Relaxed crystal structures

Ba2GaSe3 (Immm), relaxed in r2SCAN:
{"group": "Immm", "cell": {"a": 4.434, "b": 5.037, "c": 17.299}, "sites": [["Ba", "4i", 0, 0, 0.3502], ["Ga", "2a", 0, 0, 0], ["Se", "2d", 0.5, 0, 0.5], ["Se", "4i", 0, 0, 0.1611]]}

Ba2GaSe3 (C2/m), relaxed in r2SCAN:
{"group": "C2/m", "cell": {"a": 7.823, "b": 12.95, "c": 8.623, "beta": 107.54}, "sites": [["Ba", "4g", 0, 0.3371, 0], ["Ba", "4h", 0, 0.1782, 0.5], ["Ga", "4i", 0.0524, 0, 0.1461], ["Se", "4i", 0.7899, 0, 0.2497], ["Se", "8j", 0.234, 0.1582, 0.2426]]}

Ba2GaSe3 (Cmce), relaxed in r2SCAN:
{"group": "Cmce", "cell": {"a": 11.92, "b": 15.675, "c": 8.624}, "sites": [["Ba", "8e", 0.25, 0.9665, 0.25], ["Ba", "8f", 0, 0.2106, 0.3592], ["Ga", "8f", 0, 0.0748, 0.9729], ["Se", "8f", 0, 0.099, 0.6804], ["Se", "16g", 0.166, 0.1472, 0.0641]]}

Ba2GaSe3 (C2/c), relaxed in r2SCAN:
{"group": "C2/c", "cell": {"a": 13.578, "b": 12.309, "c": 9.503, "beta": 99.33}, "sites": [["Ba", "4e", 0.5, 0.2626, 0.25], ["Ba", "4e", 0.5, 0.6247, 0.25], ["Ba", "8f", 0.6788, 0.0598, 0.8838], ["Ga", "8f", 0.3085, 0.2774, 0.9293], ["Se", "8f", 0.2312, 0.3107, 0.6862], ["Se", "8f", 0.3846, 0.4451, 0.0288], ["Se", "8f", 0.4427, 0.1403, 0.9357]]}

Ba2GaSe3 (P21/c), relaxed in r2SCAN:
{"group": "P2_1/a", "cell": {"a": 8.122, "b": 13.668, "c": 7.985, "beta": 109.77}, "sites": [["Ba", "4e", -0.0576, 0.3523, 1.0598], ["Ba", "4e", 0.9482, 0.1676, 0.556], ["Ga", "4e", 0.9383, 0.0666, 0.068], ["Se", "4e", 0.7735, 0.0041, 0.2531], ["Se", "4e", 0.1686, 0.1722, 0.2798], ["Se", "4e", 0.7258, 0.1684, 0.8311]]}

Ba2GaSe3 (C2), relaxed in r2SCAN:
{"group": "C2", "cell": {"a": 7.839, "b": 13.466, "c": 8.462, "beta": 107.41}, "sites": [["Ba", "2a", 0, 0.333, 0], ["Ba", "2b", 0, 0.5026, 0.5], ["Ba", "2b", 0, 0.1672, 0.5], ["Ba", "2b", 0, 0.8146, 0.5], ["Ga", "4c", 0.0489, -0.0072, 0.1506], ["Se", "4c", 0.7881, 0.9869, 0.2628], ["Se", "4c", 0.2243, 0.1491, 0.2459], ["Se", "4c", 0.248, 0.8466, 0.2577]]}

Ba2GaSe3 (C2), relaxed in r2SCAN:
{"group": "C2", "cell": {"a": 8.642, "b": 13.102, "c": 7.78, "beta": 105.45}, "sites": [["Ba", "2a", 0, 0.2792, 0], ["Ba", "2a", 0, 0.6498, 0], ["Ba", "2b", 0, 0.467, 0.5], ["Ba", "2b", 0, 0.833, 0.5], ["Ga", "4c", 0.148, -0.0181, 0.0523], ["Se", "4c", 0.2675, 0.9675, 0.7921], ["Se", "4c", 0.2653, 0.1294, 0.2524], ["Se", "4c", 0.2361, 0.8269, 0.2327]]}

Ba2GaSe3 (Cmce), relaxed in r2SCAN:
{"group": "Cmce", "cell": {"a": 12.988, "b": 8.616, "c": 15.002}, "sites": [["Ba", "8d", 0.3041, 0, 0], ["Ba", "8f", 0, 0.9336, 0.245], ["Ga", "8f", 0, 0.1361, 0.0307], ["Se", "8f", 0, 0.3246, 0.9069], ["Se", "16g", 0.1466, 0.1959, 0.1299]]}

Ba2GaSe3 (P-1), relaxed in r2SCAN:
{"group": "P-1", "cell": {"a": 4.77, "b": 9.362, "c": 9.945, "alpha": 77.39, "beta": 85.52, "gamma": 89.78}, "sites": [["Ba", "2i", 0.2812, 0.1759, 0.3263], ["Ba", "2i", 0.2781, 0.6497, 0.3175], ["Ga", "2i", 0.78, 0.9825, 0.0688], ["Se", "2i", 0.7831, 0.9159, 0.3229], ["Se", "2i", 0.4972, 0.2054, 0.0044], ["Se", "2i", 0.7755, 0.4034, 0.3498]]}

Ba2GaSe3 (P21/m), relaxed in r2SCAN:
{"group": "P2_1/m", "cell": {"a": 4.791, "b": 9.329, "c": 57.999, "beta": 89.41}, "sites": [["Ba", "2a", 0, 0, 0], ["Ba", "4f", 0.6784, 0, 0.1095], ["Ba", "4f", 0.3543, 0.0002, 0.2189], ["Ba", "4f", 0.0216, 0.9869, 0.3275], ["Ba", "2e", 0.5131, 0.25, 0.3859], ["Ba", "2e", 0.5141, 0.75, 0.386], ["Ba", "4f", 0.0072, -0.0002, 0.4427], ["Ba", "2e", 0.5, 0.25, 0.4999], ["Ga", "2e", 0.5475, 0.25, 0.0433], ["Ga", "2e", 0.1314, 0.25, 0.0662], ["Ga", "2e", 0.2271, 0.75, 0.1528], ["Ga", "2e", 0.8109, 0.75, 0.1758], ["Ga", "2e", 0.9201, 0.25, 0.2633], ["Ga", "2e", 0.5009, 0.25, 0.286], ["Se", "2e", 0.503, 0.25, 0.0014], ["Se", "2e", 0.1755, 0.25, 0.1081], ["Se", "4f", 0.8396, 0.042, 0.0547], ["Se", "2e", 0.1813, 0.75, 0.111], ["Se", "2e", 0.8518, 0.75, 0.2177], ["Se", "4f", 0.5198, 0.5419, 0.1642], ["Se", "2e", 0.8558, 0.25, 0.2215], ["Se", "2e", 0.5217, 0.25, 0.3284], ["Se", "4f", 0.2157, 0.0427, 0.2738], ["Se", "2e", 0.522, 0.75, 0.3307], ["Se", "4f", 0.0144, 0.0025, 0.3853], ["Se", "2e", 0.5072, 0.25, 0.4426], ["Se", "2e", 0.5071, 0.75, 0.4432], ["Se", "2c", 0, 0, 0.5]]}

Ba2GaSe3 (C2/m), relaxed in r2SCAN:
{"group": "I2/m", "cell": {"a": 9.656, "b": 9.137, "c": 39.412, "beta": 97.51}, "sites": [["Ba", "8j", 0.2171, 0.2538, 0.0794], ["Ba", "8j", 0.7079, 0.2624, 0.082], ["Ba", "4i", 0.9793, 0, 0.1654], ["Ba", "4i", 0.4804, 0.5, 0.1664], ["Ba", "4e", 0.25, 0.25, 0.25], ["Ba", "4f", 0.75, 0.25, 0.25], ["Ga", "4i", 0.9035, 0, 0.0168], ["Ga", "4i", 0.4064, 0, 0.0168], ["Ga", "4i", 0.8908, 0.5, 0.1822], ["Ga", "4i", 0.0767, 0.5, 0.1488], ["Se", "8j", 0.2499, 0.2109, -0.0015], ["Se", "4i", 0.9592, 0, 0.0804], ["Se", "4i", 0.4644, 0, 0.0787], ["Se", "4i", 0.9792, 0.5, 0.0872], ["Se", "4i", 0.4618, 0.5, 0.0845], ["Se", "8j", 0.7475, 0.2756, 0.1678], ["Se", "8j", 0.2164, 0.2728, 0.1629], ["Se", "4i", 0.9881, 0.5, 0.244], ["Se", "4i", 0.0036, 0, 0.2484]]}

Ba2GaSe3 (Pma2), relaxed in r2SCAN:
{"group": "Pma2", "cell": {"a": 9.336, "b": 57.854, "c": 4.79}, "sites": [["Ba", "2a", 0, 0, 0], ["Ba", "4d", 0, 0.1092, 0.675], ["Ba", "4d", 0.0002, 0.2185, 0.0005], ["Ba", "4d", 0.9869, 0.3271, 0.6719], ["Ba", "2c", 0.25, 0.3856, 0.1707], ["Ba", "2c", 0.75, 0.3857, 0.1718], ["Ba", "4d", -0.0002, 0.4426, 0.6719], ["Ba", "2c", 0.25, 0.4999, 0.1719], ["Ga", "2c", 0.25, 0.0431, 0.5447], ["Ga", "2c", 0.25, 0.0661, 0.1307], ["Ga", "2c", 0.75, 0.1524, 0.1294], ["Ga", "2c", 0.75, 0.1754, 0.5435], ["Ga", "2c", 0.25, 0.2626, 0.5614], ["Ga", "2c", 0.25, 0.2854, 0.1447], ["Se", "2c", 0.25, 0.0011, 0.5015], ["Se", "2c", 0.25, 0.1081, 0.1735], ["Se", "4d", 0.0419, 0.0546, 0.8378], ["Se", "2c", 0.75, 0.1105, 0.1735], ["Se", "2c", 0.75, 0.2174, 0.5019], ["Se", "4d", 0.5418, 0.1638, 0.8359], ["Se", "2c", 0.25, 0.2207, 0.5003], ["Se", "2c", 0.25, 0.3279, 0.1725], ["Se", "4d", 0.0426, 0.2732, 0.8573], ["Se", "2c", 0.75, 0.3303, 0.1728], ["Se", "4d", 0.0025, 0.3851, 0.6719], ["Se", "2c", 0.25, 0.4425, 0.1719], ["Se", "2c", 0.75, 0.4431, 0.1719], ["Se", "2b", 0, 0.5, 0.6719]]}

Ba2GaSe3 (C2), relaxed in r2SCAN:
{"group": "C2", "cell": {"a": 6.444, "b": 18.56, "c": 6.438, "beta": 92.08}, "sites": [["Ba", "4c", 0.2332, 0, 0.2642], ["Ba", "4c", 0.2434, 0.7016, 0.2497], ["Ga", "4c", 0.1554, 0.3865, 0.1582], ["Se", "2a", 0, 0.8441, 0], ["Se", "2b", 0, 0.3425, 0.5], ["Se", "4c", 0.2338, 0.513, 0.2364], ["Se", "4c", 0.2423, 0.1692, 0.2514]]}

Ba2GaSe3 (C2/m), relaxed in r2SCAN:
{"group": "C2/m", "cell": {"a": 8.61, "b": 12.975, "c": 7.61, "beta": 98.42}, "sites": [["Ba", "4g", 0, 0.3046, 0], ["Ba", "2c", 0, 0, 0.5], ["Ba", "2d", 0, 0.5, 0.5], ["Ga", "4i", 0.1424, 0, 0.0625], ["Se", "4i", 0.7033, 0, 0.1863], ["Se", "8j", 0.2275, 0.1469, 0.2596]]}

BaGaSe2 (C2/m), relaxed in r2SCAN:
{"group": "C2/m", "cell": {"a": 13.026, "b": 9.278, "c": 4.852, "beta": 103.02}, "sites": [["Ba", "4f", 0.25, 0.25, 0.5], ["Ga", "4i", 0.052, 0, 0.8257], ["Se", "4i", 0.2433, 0, 0.9923], ["Se", "4h", 0, 0.2077, 0.5]]}

Ba2GaSe3 (C2/c), relaxed in r2SCAN:
{"group": "C2/c", "cell": {"a": 12.336, "b": 14.694, "c": 8.721, "beta": 90.63}, "sites": [["Ba", "4e", 0.5, 0.2488, 0.25], ["Ba", "4e", 0.5, 0.5996, 0.25], ["Ba", "8f", 0.6831, 0.0709, 0.8651], ["Ga", "8f", 0.2596, 0.1742, 0.0431], ["Se", "8f", 0.1257, 0.0724, 0.9231], ["Se", "8f", 0.4347, 0.1115, 0.9731], ["Se", "8f", 0.2443, 0.1811, 0.3223]]}

Ba2GaSe3 (P-1), relaxed in r2SCAN:
{"group": "P-1", "cell": {"a": 7.4, "b": 8.684, "c": 7.985, "alpha": 72.37, "beta": 90.88, "gamma": 60.23}, "sites": [["Ba", "2i", 0.3771, 0.3304, -0.0342], ["Ba", "2i", 0.1516, 0.1847, 0.5132], ["Ga", "2i", 0.0189, 0.1137, 0.0526], ["Se", "2i", 0.3776, 0.9697, 0.2385], ["Se", "2i", 0.9279, 0.4065, 0.7921], ["Se", "2i", 0.776, 0.2276, 0.2528]]}

Ba2GaSe3 (P21), relaxed in r2SCAN:
{"group": "P2_1", "cell": {"a": 9.315, "b": 8.683, "c": 9.315, "beta": 92.78}, "sites": [["Ba", "2a", 0.002, 0, 0.2084], ["Ba", "2a", 0.1519, 0.9418, 0.7059], ["Ba", "2a", 0.3981, 0.2931, 0.4474], ["Ba", "2a", 0.4898, 0.9352, 0.0942], ["Ga", "2a", 0.1983, 0.6739, 0.4191], ["Ga", "2a", 0.2658, 0.5607, 0.1901], ["Se", "2a", 0.0482, 0.2442, 0.5269], ["Se", "2a", 0.1842, 0.7501, 0.0115], ["Se", "2a", 0.2327, 0.3023, 0.0954], ["Se", "2a", 0.3065, 0.9301, 0.3899], ["Se", "2a", 0.31, 0.5972, 0.6502], ["Se", "2a", 0.467, 0.0874, 0.7704]]}

Ba2GaSe3 (P21), relaxed in r2SCAN+rVV10:
{"group": "P2_1", "cell": {"a": 9.234, "b": 8.581, "c": 9.27, "beta": 92.46}, "sites": [["Ba", "2a", 0.0024, 0, 0.2084], ["Ba", "2a", 0.1482, 0.9451, 0.7089], ["Ba", "2a", 0.399, 0.2936, 0.4481], ["Ba", "2a", 0.4889, 0.9393, 0.0939], ["Ga", "2a", 0.1969, 0.673, 0.4211], ["Ga", "2a", 0.2651, 0.558, 0.1913], ["Se", "2a", 0.0506, 0.2469, 0.5241], ["Se", "2a", 0.1843, 0.7483, 0.0118], ["Se", "2a", 0.2334, 0.2972, 0.0936], ["Se", "2a", 0.306, 0.9305, 0.3902], ["Se", "2a", 0.3095, 0.598, 0.6523], ["Se", "2a", 0.4665, 0.0878, 0.7686]]}
